Relaxed surfaces of Ti3FeO7 (P-1)

Miller indices refer to the conventional cell with roughly a = 5.6 Å, b = 7.1 Å, c = 6.9 Å, alpha = 64.2°, beta = 104.3°, gamma = 108.8°. A slab's termination, or an adsorbate's site, needn't be the most stable one. Unless it was free, the lattice is the bulk crystal's, which may come from another functional.

A (-121) slab (12 Fe, 84 O and 36 Ti atoms), relaxed in r2SCAN:
132
Lattice="7.72 0 0 -2.0092 17.7721 0 0 0 25.0788" pbc="T T F"
O 0.522 7.979 6.224
O -0.479 16.863 6.219
O 5.362 7.01 6.684
O 4.363 15.9 6.68
O 5.28 2.456 7.051
O 4.266 11.342 7.053
O 2.479 6.466 7.253
O 1.477 15.35 7.255
O 2.557 1.447 7.448
Ti -0.802 7.489 7.412
Ti 1.865 8.373 7.385
Ti -1.799 16.379 7.407
Ti 0.868 17.259 7.379
Fe 6.24 4.212 7.485
O -0.148 5.583 7.542
O 1.543 10.334 7.456
Fe 5.235 13.093 7.49
O -1.153 14.471 7.544
O 7.649 0.547 7.772
Ti 3.73 2.993 7.828
O 4.387 4.746 7.813
O 6.641 9.427 7.781
Ti 2.714 11.878 7.826
O 3.382 13.635 7.807
O 1.843 3.756 8.138
Ti 4.226 6.695 8.145
O 3.658 8.532 8.091
O 0.831 12.646 8.15
Ti 3.226 15.575 8.131
O 2.658 17.418 8.085
Ti 0.902 2 8.391
Ti -0.114 10.884 8.405
Fe 5.896 1.129 8.474
Ti 1.45 5.54 8.519
Fe 4.889 10.016 8.474
Ti 0.439 14.428 8.523
O 0.865 7.755 8.763
O -0.134 16.646 8.756
O 7.029 2.981 8.944
O 6.012 11.865 8.948
O 5.854 6.974 9.197
O 4.852 15.862 9.195
O 4.243 2.448 9.521
O 3.223 11.342 9.516
O 2.996 6.158 9.771
O 2.006 15.049 9.779
O 1.475 1.57 10.047
O 0.445 10.458 10.062
O 0.364 5.578 10.264
O -0.638 14.471 10.27
O 6.34 0.905 10.507
O 5.328 9.788 10.514
Ti 5.995 3.051 10.622
Ti 4.972 11.93 10.632
Fe 0.462 16.319 10.646
Fe 1.43 7.43 10.656
O 3.647 0.132 10.93
O 5.358 4.784 10.862
Ti 6.474 6.454 10.934
O 2.616 9.016 10.922
O 4.358 13.679 10.859
Ti 5.468 15.347 10.92
Ti 3.13 2.112 11.073
Ti 2.123 11.009 11.087
O 2.698 3.873 11.241
O 1.687 12.775 11.24
O -1.329 16.997 11.34
O -0.351 8.121 11.369
Ti 0.253 0.991 11.508
Ti -0.761 9.89 11.536
Ti 3.61 5.534 11.647
Ti 2.614 14.426 11.634
O -0.262 2.969 11.654
O 4.719 7.202 11.71
O -1.283 11.863 11.667
O 3.732 16.094 11.721
Fe 0.913 4.562 11.934
Ti 4.086 8.935 11.931
Fe -0.098 13.45 11.94
Ti 5.107 0.059 11.965
O 3.743 11.089 12.045
O 4.762 2.197 12.077
O 2.002 6.417 12.314
O 1.01 15.3 12.319
O 1.91 1.531 12.536
O 0.904 10.418 12.546
O -0.63 5.821 12.798
O -1.63 14.715 12.818
O 6.865 0.653 13.064
O 5.788 9.579 13.084
O 4.228 5.01 13.379
O 3.26 13.903 13.381
O 4.078 0.126 13.646
O 3.123 9.038 13.644
O 1.502 4.24 13.824
O 0.524 13.109 13.822
Fe 5.207 1.985 14.112
Ti 0.928 6.46 14.064
Ti -0.042 15.342 14.07
Ti 2.483 1.113 14.193
Ti 1.48 10.002 14.21
Fe 4.404 10.816 14.172
Ti 5.856 5.319 14.422
O 0.546 8.241 14.44
Ti 4.884 14.215 14.418
O 6.432 3.465 14.49
O 5.459 12.356 14.511
O -0.46 17.12 14.451
O 5.694 7.246 14.702
Ti 7.386 0.123 14.756
O 3.454 2.562 14.815
Ti 6.354 9.008 14.781
O 2.532 11.392 14.781
O 4.715 16.129 14.779
O 2.521 6.415 15.038
O 1.546 15.279 15.037
O 0.826 1.663 15.132
O -0.154 10.554 15.134
Ti 2.223 13.351 15.138
Fe 2.858 16.669 15.097
Ti 0.496 3.637 15.202
Ti 3.172 4.508 15.171
Fe 3.849 7.795 15.157
Ti -0.463 12.534 15.219
O -0.113 5.537 15.326
O -1.081 14.417 15.338
O 5.833 0.647 15.53
O 4.836 9.45 15.679
O 4.726 4.998 15.892
O 3.749 13.853 15.886
O 1.848 4.021 16.36
O 0.907 12.878 16.351

A (-121) slab with OH added as an adsorbate (12 Fe, 1 H, 85 O and 36 Ti atoms, net moment 0.9 μB), relaxed in r2SCAN with the first 42 atoms held:
134
Lattice="7.72 0 0 -2.0092 17.7721 0 0 0 25.0788" pbc="T T F"
O 0.522 7.979 6.224
O -0.479 16.863 6.219
O 5.362 7.01 6.684
O 4.363 15.9 6.68
O 5.28 2.456 7.051
O 4.266 11.342 7.053
O 2.479 6.466 7.253
O 1.477 15.35 7.255
O 2.557 1.447 7.448
Ti -0.802 7.489 7.412
Ti 1.865 8.373 7.385
Ti -1.799 16.379 7.407
Ti 0.868 17.259 7.379
Fe 6.24 4.212 7.485
O -0.148 5.583 7.542
O 1.543 10.334 7.456
Fe 5.235 13.093 7.49
O -1.153 14.471 7.544
O 7.649 0.547 7.772
Ti 3.73 2.993 7.828
O 4.387 4.746 7.813
O 6.641 9.427 7.781
Ti 2.714 11.878 7.826
O 3.382 13.635 7.807
O 1.843 3.756 8.138
Ti 4.226 6.695 8.145
O 3.658 8.532 8.091
O 0.831 12.646 8.15
Ti 3.226 15.575 8.131
O 2.658 17.418 8.085
Ti 0.902 2 8.391
Ti -0.114 10.884 8.405
Fe 5.896 1.129 8.474
Ti 1.45 5.54 8.519
Fe 4.889 10.016 8.474
Ti 0.439 14.428 8.523
O 0.865 7.755 8.763
O -0.134 16.646 8.756
O 7.029 2.981 8.944
O 6.012 11.865 8.948
O 5.854 6.974 9.197
O 4.852 15.862 9.195
O 4.239 2.451 9.522
O 3.201 11.377 9.533
O 2.979 6.173 9.768
O 2.006 15.046 9.761
O 1.475 1.579 10.046
O 0.444 10.465 10.059
O 0.357 5.596 10.267
O -0.626 14.446 10.287
O 6.336 0.916 10.504
O 5.319 9.794 10.509
Ti 5.994 3.045 10.619
Ti 4.955 11.944 10.607
Fe 1.464 7.454 10.654
Fe 0.459 16.297 10.659
O 4.36 13.678 10.838
O 3.64 0.132 10.929
O 5.353 4.788 10.859
Ti 6.459 6.443 10.939
O 2.598 9.047 10.928
Ti 5.502 15.341 10.912
Ti 3.129 2.113 11.079
Ti 2.108 11.039 11.107
O 2.688 3.881 11.238
O -0.342 8.114 11.338
O 1.618 12.802 11.311
O -1.331 17.005 11.321
Ti 0.253 0.995 11.507
Ti -0.776 9.873 11.522
O -1.275 11.868 11.643
O -0.265 2.977 11.652
Ti 3.609 5.526 11.669
O 4.709 7.208 11.706
Ti 2.624 14.462 11.651
O 3.732 16.1 11.712
Fe 0.899 4.569 11.933
Ti 5.101 0.063 11.963
Ti 4.066 8.938 11.958
O 3.738 11.108 12.039
O 4.761 2.2 12.079
Fe -0.157 13.38 12.072
O 1.998 6.422 12.305
O 1.026 15.284 12.309
O 1.907 1.524 12.533
O 0.873 10.438 12.541
O -0.637 5.837 12.795
O -1.574 14.701 12.787
O 6.864 0.658 13.055
O 5.784 9.571 13.074
O 3.267 13.92 13.328
O 4.227 5.018 13.378
O 4.085 0.129 13.639
O 3.095 9.041 13.626
O 1.496 4.235 13.815
O 0.487 13.228 13.901
Fe 5.223 1.98 14.133
Ti 0.918 6.473 14.063
Fe 4.428 10.866 14.146
Ti 2.47 1.09 14.195
Ti 1.432 10.039 14.216
Ti -0.033 15.267 14.162
O 5.528 12.387 14.346
O 0.529 8.248 14.418
Ti 4.857 14.165 14.413
O 6.425 3.472 14.494
Ti 5.854 5.341 14.455
O -0.454 17.115 14.469
Ti 7.396 0.082 14.733
O 5.683 7.256 14.732
O 2.533 11.394 14.736
O 4.7 16.124 14.718
O 3.454 2.55 14.797
Ti 6.341 9.039 14.796
O 2.514 6.411 15.026
O 0.824 1.667 15.111
Fe 3.825 7.812 15.118
Ti 2.122 13.32 15.106
O 1.565 15.302 15.097
Fe 2.865 16.69 15.123
Ti 0.49 3.619 15.187
Ti 3.159 4.496 15.164
O -0.157 10.55 15.167
O -0.117 5.542 15.323
O -1.131 14.447 15.404
O 5.855 0.647 15.535
O 4.797 9.474 15.638
Ti -0.663 12.496 15.656
O 3.747 13.773 15.829
O 4.713 4.989 15.894
O 1.842 4.015 16.349
O 0.979 12.855 16.407
O 6.005 12.24 17.079
H 5.077 12.51 17.12

A (-121) slab with O added as an adsorbate (12 Fe, 85 O and 36 Ti atoms, net moment 0.5 μB), relaxed in r2SCAN with the first 42 atoms held:
133
Lattice="7.72 0 0 -2.0092 17.7721 0 0 0 25.0788" pbc="T T F"
O 0.522 7.979 6.224
O -0.479 16.863 6.219
O 5.362 7.01 6.684
O 4.363 15.9 6.68
O 5.28 2.456 7.051
O 4.266 11.342 7.053
O 2.479 6.466 7.253
O 1.477 15.35 7.255
O 2.557 1.447 7.448
Ti -0.802 7.489 7.412
Ti 1.865 8.373 7.385
Ti -1.799 16.379 7.407
Ti 0.868 17.259 7.379
Fe 6.24 4.212 7.485
O -0.148 5.583 7.542
O 1.543 10.334 7.456
Fe 5.235 13.093 7.49
O -1.153 14.471 7.544
O 7.649 0.547 7.772
Ti 3.73 2.993 7.828
O 4.387 4.746 7.813
O 6.641 9.427 7.781
Ti 2.714 11.878 7.826
O 3.382 13.635 7.807
O 1.843 3.756 8.138
Ti 4.226 6.695 8.145
O 3.658 8.532 8.091
O 0.831 12.646 8.15
Ti 3.226 15.575 8.131
O 2.658 17.418 8.085
Ti 0.902 2 8.391
Ti -0.114 10.884 8.405
Fe 5.896 1.129 8.474
Ti 1.45 5.54 8.519
Fe 4.889 10.016 8.474
Ti 0.439 14.428 8.523
O 0.865 7.755 8.763
O -0.134 16.646 8.756
O 7.029 2.981 8.944
O 6.012 11.865 8.948
O 5.854 6.974 9.197
O 4.852 15.862 9.195
O 4.236 2.457 9.524
O 3.194 11.377 9.542
O 1.995 15.055 9.74
O 2.988 6.168 9.765
O 1.472 1.582 10.046
O 0.439 10.468 10.064
O 0.358 5.588 10.262
O -0.628 14.452 10.283
O 6.332 0.915 10.501
O 5.311 9.801 10.518
Ti 5.988 3.042 10.615
Ti 4.95 11.95 10.603
Fe 1.448 7.445 10.657
Fe 0.481 16.304 10.654
O 4.366 13.676 10.82
O 3.639 0.139 10.919
O 5.351 4.788 10.855
Ti 6.466 6.446 10.936
O 2.587 9.05 10.941
Ti 5.499 15.332 10.911
Ti 3.13 2.115 11.086
Ti 2.095 11.047 11.113
O 2.682 3.884 11.248
O -0.355 8.122 11.346
O 1.598 12.804 11.313
O -1.327 17.001 11.299
Ti 0.25 0.987 11.502
Ti -0.785 9.877 11.527
O -0.266 2.971 11.649
O -1.282 11.882 11.649
Ti 3.619 5.528 11.658
O 4.705 7.209 11.709
Ti 2.622 14.463 11.698
O 3.741 16.104 11.702
Fe 0.883 4.551 11.928
Ti 5.1 0.054 11.958
Ti 4.053 8.939 11.965
O 4.76 2.2 12.079
O 3.732 11.111 12.06
Fe -0.173 13.39 12.082
O 2.002 6.403 12.298
O 1.046 15.315 12.277
O 1.903 1.511 12.528
O 0.851 10.449 12.548
O -0.635 5.821 12.788
O -1.55 14.694 12.773
O 6.851 0.664 13.047
O 5.781 9.576 13.088
O 3.286 13.927 13.307
O 4.234 5.013 13.373
O 4.092 0.13 13.631
O 3.082 9.057 13.635
O 1.495 4.222 13.812
O 0.513 13.3 13.854
Ti 0.924 6.442 14.053
Ti 2.453 1.06 14.191
Fe 5.227 1.967 14.154
Ti 1.384 10.039 14.231
Fe 4.31 10.911 14.166
Ti -0.096 15.219 14.208
O 0.522 8.214 14.367
O 5.454 12.342 14.416
O 6.428 3.45 14.485
Ti 5.855 5.308 14.455
Ti 4.812 14.142 14.505
O -0.473 17.12 14.46
Ti 7.387 0.066 14.724
O 2.488 11.403 14.73
O 4.683 16.133 14.674
O 3.457 2.531 14.773
O 5.68 7.229 14.76
Ti 6.344 8.989 14.785
O 2.518 6.393 15.022
O 0.824 1.665 15.103
Fe 3.814 7.804 15.078
O 1.513 15.332 15.123
Fe 2.851 16.671 15.144
Ti 0.496 3.603 15.192
Ti 3.162 4.477 15.154
O -0.169 10.466 15.199
Ti 2.017 13.346 15.176
O -0.116 5.522 15.319
O -1.179 14.432 15.437
O 5.853 0.646 15.54
O 4.797 9.495 15.563
O 3.68 13.861 15.848
O 4.72 4.95 15.888
Ti -0.804 12.385 15.87
O 1.852 3.996 16.344
O 0.975 12.872 16.464
O 6.073 12.02 17.193

A (-121) slab (12 Fe, 84 O and 36 Ti atoms), relaxed in r2SCAN with the first 42 atoms held:
132
Lattice="7.72 0 0 -2.0092 17.7721 0 0 0 25.0788" pbc="T T F"
O 0.522 7.979 6.224
O -0.479 16.863 6.219
O 5.362 7.01 6.684
O 4.363 15.9 6.68
O 5.28 2.456 7.051
O 4.266 11.342 7.053
O 2.479 6.466 7.253
O 1.477 15.35 7.255
O 2.557 1.447 7.448
Ti -0.802 7.489 7.412
Ti 1.865 8.373 7.385
Ti -1.799 16.379 7.407
Ti 0.868 17.259 7.379
Fe 6.24 4.212 7.485
O -0.148 5.583 7.542
O 1.543 10.334 7.456
Fe 5.235 13.093 7.49
O -1.153 14.471 7.544
O 7.649 0.547 7.772
Ti 3.73 2.993 7.828
O 4.387 4.746 7.813
O 6.641 9.427 7.781
Ti 2.714 11.878 7.826
O 3.382 13.635 7.807
O 1.843 3.756 8.138
Ti 4.226 6.695 8.145
O 3.658 8.532 8.091
O 0.831 12.646 8.15
Ti 3.226 15.575 8.131
O 2.658 17.418 8.085
Ti 0.902 2 8.391
Ti -0.114 10.884 8.405
Fe 5.896 1.129 8.474
Ti 1.45 5.54 8.519
Fe 4.889 10.016 8.474
Ti 0.439 14.428 8.523
O 0.865 7.755 8.763
O -0.134 16.646 8.756
O 7.029 2.981 8.944
O 6.012 11.865 8.948
O 5.854 6.974 9.197
O 4.852 15.862 9.195
O 4.247 2.449 9.524
O 3.201 11.378 9.535
O 2.994 6.162 9.768
O 2.005 15.031 9.784
O 1.483 1.572 10.047
O 0.437 10.474 10.068
O -0.61 14.537 10.248
O 0.363 5.584 10.263
O 6.346 0.894 10.515
O 5.315 9.79 10.508
Ti 6.01 3.044 10.63
Ti 4.942 11.928 10.615
Fe 1.436 7.439 10.655
Fe 0.61 16.321 10.672
O 3.662 0.145 10.933
O 5.362 4.782 10.87
Ti 6.473 6.443 10.93
O 2.593 9.043 10.927
O 4.365 13.678 10.873
Ti 5.489 15.303 10.931
Ti 3.128 2.133 11.075
Ti 2.093 11.069 11.113
O 2.687 3.885 11.235
O 1.616 12.812 11.318
O -1.261 16.968 11.299
O -0.357 8.118 11.367
Ti 0.274 0.937 11.487
Ti -0.769 9.877 11.531
O -0.251 2.951 11.656
Ti 3.612 5.546 11.656
O 4.703 7.209 11.704
O -1.303 11.856 11.669
Ti 2.575 14.486 11.654
O 3.72 16.103 11.731
Fe 0.892 4.553 11.94
Ti 4.061 8.945 11.924
Ti 5.129 0.075 11.992
O 3.732 11.11 12.043
Fe -0.264 13.45 11.956
O 4.766 2.204 12.087
O 1.999 6.414 12.309
O 0.981 15.24 12.389
O 1.912 1.52 12.533
O 0.882 10.429 12.551
O -0.632 5.831 12.798
O -1.626 14.744 12.857
O 6.886 0.615 13.052
O 5.775 9.584 13.079
O 4.222 5.016 13.381
O 3.265 13.925 13.413
O 4.072 0.127 13.647
O 3.105 9.048 13.639
O 1.494 4.244 13.83
O 0.504 13.12 13.873
Fe 5.192 2.006 14.117
Ti 0.915 6.462 14.059
Ti -0.056 15.337 14.141
Ti 2.472 1.115 14.196
Ti 1.462 10.011 14.214
Fe 4.397 10.827 14.166
Ti 5.844 5.331 14.435
O 0.532 8.243 14.429
O 6.425 3.473 14.489
O 5.454 12.361 14.51
Ti 4.849 14.21 14.458
O -0.459 17.128 14.491
O 5.679 7.251 14.703
Ti 7.381 0.122 14.765
O 3.439 2.569 14.812
Ti 6.341 9.017 14.778
O 2.522 11.393 14.783
O 4.707 16.135 14.823
O 2.513 6.42 15.035
O 0.814 1.673 15.127
Fe 3.833 7.809 15.15
O -0.166 10.549 15.148
O 1.542 15.285 15.092
Fe 2.85 16.681 15.111
Ti 0.485 3.64 15.203
Ti 3.156 4.517 15.176
Ti 2.202 13.346 15.165
O -0.124 5.546 15.328
Ti -0.477 12.539 15.255
O -1.096 14.415 15.394
O 5.827 0.672 15.519
O 4.822 9.457 15.674
O 4.717 4.999 15.896
O 3.741 13.834 15.92
O 1.839 4.028 16.364
O 0.908 12.862 16.385

A (-121) slab with O2H added as an adsorbate (12 Fe, 1 H, 86 O and 36 Ti atoms, net moment 0.9 μB), relaxed in r2SCAN with the first 42 atoms held:
135
Lattice="7.72 0 0 -2.0092 17.7721 0 0 0 25.0788" pbc="T T F"
O 0.522 7.979 6.224
O -0.479 16.863 6.219
O 5.362 7.01 6.684
O 4.363 15.9 6.68
O 5.28 2.456 7.051
O 4.266 11.342 7.053
O 2.479 6.466 7.253
O 1.477 15.35 7.255
O 2.557 1.447 7.448
Ti -0.802 7.489 7.412
Ti 1.865 8.373 7.385
Ti -1.799 16.379 7.407
Ti 0.868 17.259 7.379
Fe 6.24 4.212 7.485
O -0.148 5.583 7.542
O 1.543 10.334 7.456
Fe 5.235 13.093 7.49
O -1.153 14.471 7.544
O 7.649 0.547 7.772
Ti 3.73 2.993 7.828
O 4.387 4.746 7.813
O 6.641 9.427 7.781
Ti 2.714 11.878 7.826
O 3.382 13.635 7.807
O 1.843 3.756 8.138
Ti 4.226 6.695 8.145
O 3.658 8.532 8.091
O 0.831 12.646 8.15
Ti 3.226 15.575 8.131
O 2.658 17.418 8.085
Ti 0.902 2 8.391
Ti -0.114 10.884 8.405
Fe 5.896 1.129 8.474
Ti 1.45 5.54 8.519
Fe 4.889 10.016 8.474
Ti 0.439 14.428 8.523
O 0.865 7.755 8.763
O -0.134 16.646 8.756
O 7.029 2.981 8.944
O 6.012 11.865 8.948
O 5.854 6.974 9.197
O 4.852 15.862 9.195
O 4.241 2.449 9.521
O 3.2 11.383 9.535
O 2.983 6.17 9.767
O 2.005 15.041 9.761
O 1.474 1.573 10.045
O 0.44 10.468 10.061
O 0.358 5.592 10.262
O -0.632 14.446 10.286
O 6.34 0.909 10.501
O 5.318 9.8 10.51
Ti 5.994 3.045 10.617
Ti 4.95 11.943 10.604
Fe 1.452 7.45 10.655
Fe 0.463 16.292 10.657
O 4.356 13.679 10.838
O 3.641 0.128 10.924
O 5.353 4.785 10.857
Ti 6.464 6.44 10.937
O 2.595 9.049 10.93
Ti 5.498 15.342 10.91
Ti 3.127 2.114 11.078
Ti 2.11 11.036 11.112
O 2.685 3.879 11.231
O -0.35 8.118 11.343
O 1.604 12.803 11.319
O -1.325 16.995 11.337
Ti 0.255 0.99 11.505
Ti -0.773 9.873 11.527
O -0.264 2.97 11.652
Ti 3.607 5.527 11.661
O 4.704 7.207 11.705
O -1.281 11.874 11.651
Ti 2.626 14.455 11.655
O 3.73 16.095 11.715
Fe 0.896 4.565 11.934
Ti 5.102 0.063 11.958
Ti 4.068 8.937 11.955
O 3.735 11.116 12.038
O 4.759 2.198 12.074
Fe -0.171 13.375 12.073
O 1.997 6.416 12.303
O 1.016 15.271 12.309
O 1.91 1.522 12.532
O 0.875 10.436 12.538
O -0.64 5.831 12.789
O -1.569 14.682 12.784
O 6.864 0.661 13.052
O 5.782 9.574 13.075
O 3.261 13.911 13.329
O 4.222 5.011 13.374
O 4.082 0.124 13.633
O 3.109 9.046 13.629
O 1.495 4.232 13.817
O 0.479 13.218 13.894
Fe 5.213 1.966 14.124
Ti 0.919 6.461 14.062
Ti 2.477 1.088 14.194
Ti 1.431 10.033 14.218
Fe 4.416 10.842 14.176
Ti -0.045 15.277 14.154
Ti 5.849 5.328 14.444
O 0.534 8.238 14.413
O 5.494 12.377 14.406
Ti 4.837 14.18 14.443
O 6.421 3.465 14.488
O -0.458 17.117 14.468
Ti 7.395 0.094 14.731
O 5.686 7.244 14.716
O 2.523 11.393 14.749
O 4.703 16.128 14.696
O 3.45 2.549 14.81
Ti 6.345 9.023 14.789
O 2.512 6.407 15.027
O 0.821 1.665 15.114
Fe 3.832 7.798 15.123
O -0.152 10.538 15.144
Ti 2.111 13.317 15.107
O 1.545 15.304 15.083
Fe 2.865 16.676 15.12
Ti 0.485 3.617 15.188
Ti 3.156 4.49 15.165
O -0.121 5.536 15.32
O -1.138 14.445 15.402
O 5.848 0.636 15.535
Ti -0.662 12.501 15.616
O 4.81 9.45 15.656
O 3.71 13.838 15.828
O 4.712 4.987 15.891
O 1.836 4.015 16.351
O 0.959 12.866 16.405
O 6.106 12.073 17.115
O -1.038 11.783 18.372
H 5.879 11.636 18.892

A (-121) slab with O2H added as an adsorbate (12 Fe, 1 H, 86 O and 36 Ti atoms, net moment 0.8 μB), relaxed in r2SCAN with the first 42 atoms held:
135
Lattice="7.72 0 0 -2.0092 17.7721 0 0 0 25.0788" pbc="T T F"
O 0.522 7.979 6.224
O -0.479 16.863 6.219
O 5.362 7.01 6.684
O 4.363 15.9 6.68
O 5.28 2.456 7.051
O 4.266 11.342 7.053
O 2.479 6.466 7.253
O 1.477 15.35 7.255
O 2.557 1.447 7.448
Ti -0.802 7.489 7.412
Ti 1.865 8.373 7.385
Ti -1.799 16.379 7.407
Ti 0.868 17.259 7.379
Fe 6.24 4.212 7.485
O -0.148 5.583 7.542
O 1.543 10.334 7.456
Fe 5.235 13.093 7.49
O -1.153 14.471 7.544
O 7.649 0.547 7.772
Ti 3.73 2.993 7.828
O 4.387 4.746 7.813
O 6.641 9.427 7.781
Ti 2.714 11.878 7.826
O 3.382 13.635 7.807
O 1.843 3.756 8.138
Ti 4.226 6.695 8.145
O 3.658 8.532 8.091
O 0.831 12.646 8.15
Ti 3.226 15.575 8.131
O 2.658 17.418 8.085
Ti 0.902 2 8.391
Ti -0.114 10.884 8.405
Fe 5.896 1.129 8.474
Ti 1.45 5.54 8.519
Fe 4.889 10.016 8.474
Ti 0.439 14.428 8.523
O 0.865 7.755 8.763
O -0.134 16.646 8.756
O 7.029 2.981 8.944
O 6.012 11.865 8.948
O 5.854 6.974 9.197
O 4.852 15.862 9.195
O 4.239 2.45 9.521
O 3.201 11.378 9.533
O 2.982 6.172 9.767
O 2 15.043 9.761
O 1.474 1.576 10.046
O 0.444 10.466 10.059
O 0.36 5.595 10.265
O -0.632 14.446 10.287
O 6.337 0.912 10.504
O 5.32 9.796 10.508
Ti 5.994 3.045 10.619
Ti 4.957 11.943 10.608
Fe 1.461 7.452 10.654
Fe 0.464 16.29 10.659
O 4.356 13.678 10.835
O 3.638 0.13 10.929
O 5.355 4.789 10.858
Ti 6.463 6.445 10.937
O 2.599 9.046 10.929
Ti 5.501 15.333 10.913
Ti 3.129 2.114 11.078
Ti 2.11 11.04 11.106
O 2.688 3.882 11.238
O -0.343 8.116 11.339
O 1.613 12.799 11.321
O -1.33 16.999 11.33
Ti 0.255 0.99 11.505
Ti -0.774 9.877 11.522
O -0.263 2.976 11.65
Ti 3.614 5.527 11.665
O 4.712 7.208 11.705
O -1.283 11.869 11.656
Ti 2.626 14.452 11.662
O 3.726 16.097 11.714
Fe 0.899 4.566 11.932
Ti 5.102 0.06 11.959
Ti 4.069 8.94 11.953
O 3.739 11.11 12.039
O 4.76 2.203 12.076
Fe -0.16 13.382 12.091
O 2.002 6.421 12.303
O 1.016 15.269 12.314
O 1.907 1.526 12.531
O 0.876 10.438 12.534
O -0.631 5.833 12.792
O -1.586 14.692 12.789
O 6.858 0.673 13.054
O 5.784 9.577 13.07
O 3.267 13.906 13.327
O 4.232 5.018 13.376
O 4.088 0.137 13.637
O 3.11 9.049 13.631
O 1.502 4.239 13.815
O 0.454 13.219 13.949
Fe 5.229 1.987 14.131
Ti 0.929 6.473 14.062
Ti 2.472 1.096 14.193
Ti 1.438 10.048 14.212
Fe 4.425 10.863 14.152
Ti -0.046 15.284 14.154
Ti 5.861 5.344 14.448
O 0.54 8.247 14.41
Ti 4.856 14.181 14.444
O 6.433 3.474 14.49
O 5.514 12.374 14.451
O -0.457 17.13 14.463
Ti 7.394 0.097 14.731
O 5.692 7.254 14.722
O 2.534 11.408 14.738
O 4.697 16.144 14.69
O 3.461 2.553 14.798
Ti 6.355 9.037 14.783
O 2.524 6.416 15.026
O 0.828 1.676 15.112
Fe 3.838 7.815 15.113
O -0.144 10.545 15.139
Ti 2.121 13.334 15.111
O 1.55 15.318 15.083
Fe 2.864 16.689 15.124
Ti 0.497 3.627 15.189
Ti 3.168 4.5 15.163
O -0.11 5.546 15.322
O -1.143 14.488 15.403
O 5.853 0.653 15.538
O 4.822 9.473 15.645
Ti -0.652 12.52 15.687
O 3.712 13.866 15.825
O 4.722 4.99 15.892
O 1.85 4.021 16.35
O 1.007 12.87 16.439
O 6.073 12.815 17.251
O -1.088 11.511 17.516
H -0.312 11.729 18.062

A (-121) slab (12 Fe, 84 O and 36 Ti atoms), relaxed in r2SCAN with the first 42 atoms held:
132
Lattice="7.72 0 0 -2.0092 17.7721 0 0 0 25.0788" pbc="T T F"
O 0.522 7.979 6.224
O -0.479 16.863 6.219
O 5.362 7.01 6.684
O 4.363 15.9 6.68
O 5.28 2.456 7.051
O 4.266 11.342 7.053
O 2.479 6.466 7.253
O 1.477 15.35 7.255
O 2.557 1.447 7.448
Ti -0.802 7.489 7.412
Ti 1.865 8.373 7.385
Ti -1.799 16.379 7.407
Ti 0.868 17.259 7.379
Fe 6.24 4.212 7.485
O -0.148 5.583 7.542
O 1.543 10.334 7.456
Fe 5.235 13.093 7.49
O -1.153 14.471 7.544
O 7.649 0.547 7.772
Ti 3.73 2.993 7.828
O 4.387 4.746 7.813
O 6.641 9.427 7.781
Ti 2.714 11.878 7.826
O 3.382 13.635 7.807
O 1.843 3.756 8.138
Ti 4.226 6.695 8.145
O 3.658 8.532 8.091
O 0.831 12.646 8.15
Ti 3.226 15.575 8.131
O 2.658 17.418 8.085
Ti 0.902 2 8.391
Ti -0.114 10.884 8.405
Fe 5.896 1.129 8.474
Ti 1.45 5.54 8.519
Fe 4.889 10.016 8.474
Ti 0.439 14.428 8.523
O 0.865 7.755 8.763
O -0.134 16.646 8.756
O 7.029 2.981 8.944
O 6.012 11.865 8.948
O 5.854 6.974 9.197
O 4.852 15.862 9.195
O 4.243 2.446 9.52
O 3.209 11.363 9.529
O 2.992 6.16 9.769
O 2.013 15.036 9.786
O 1.475 1.567 10.046
O 0.438 10.466 10.066
O -0.64 14.491 10.226
O 0.361 5.579 10.265
O 6.341 0.901 10.508
O 5.32 9.788 10.508
Ti 5.998 3.045 10.623
Ti 4.952 11.919 10.614
Fe 0.486 16.309 10.647
Fe 1.436 7.434 10.655
O 3.647 0.132 10.929
O 5.356 4.782 10.863
Ti 6.468 6.443 10.933
O 2.599 9.033 10.925
O 4.347 13.669 10.866
Ti 5.5 15.319 10.923
Ti 3.129 2.113 11.072
Ti 2.103 11.046 11.104
O 2.693 3.874 11.236
O 1.632 12.797 11.295
O -1.318 16.985 11.339
O -0.354 8.114 11.372
Ti 0.257 0.975 11.502
Ti -0.764 9.873 11.532
Ti 2.624 14.433 11.641
O -0.262 2.962 11.656
Ti 3.606 5.534 11.652
O 4.709 7.205 11.705
O -1.3 11.851 11.672
O 3.706 16.088 11.727
Fe 0.906 4.557 11.934
Ti 4.067 8.937 11.929
Fe -0.231 13.436 11.944
Ti 5.11 0.058 11.964
O 3.736 11.1 12.044
O 4.761 2.198 12.079
O 1.997 6.415 12.312
O 0.987 15.25 12.317
O 1.908 1.527 12.534
O 0.888 10.422 12.548
O -0.635 5.822 12.798
O -1.628 14.733 12.833
O 6.867 0.643 13.061
O 5.779 9.579 13.08
O 4.223 5.011 13.379
O 3.265 13.909 13.391
O 4.073 0.123 13.643
O 3.111 9.039 13.639
O 1.497 4.24 13.825
O 0.519 13.113 13.853
Fe 5.199 1.992 14.108
Ti 0.92 6.46 14.061
Ti -0.041 15.338 14.099
Ti 2.481 1.111 14.192
Ti 1.47 10.005 14.211
Fe 4.406 10.825 14.164
Ti 5.851 5.322 14.428
O 0.538 8.242 14.434
Ti 4.871 14.219 14.448
O 6.427 3.467 14.491
O 5.461 12.363 14.509
O -0.461 17.118 14.461
O 5.686 7.247 14.704
Ti 7.382 0.125 14.757
O 3.447 2.563 14.814
Ti 6.346 9.011 14.779
O 2.531 11.39 14.782
O 4.71 16.131 14.8
O 2.515 6.415 15.036
O 0.822 1.663 15.13
O -0.16 10.551 15.142
Ti 2.211 13.342 15.149
O 1.551 15.283 15.051
Fe 2.854 16.682 15.108
Ti 0.491 3.635 15.201
Ti 3.163 4.51 15.172
Fe 3.839 7.799 15.152
Ti -0.466 12.535 15.235
O -0.119 5.539 15.326
O -1.084 14.423 15.361
O 5.828 0.656 15.527
O 4.825 9.454 15.672
O 4.72 4.997 15.894
O 3.746 13.845 15.9
O 1.842 4.023 16.361
O 0.912 12.873 16.369
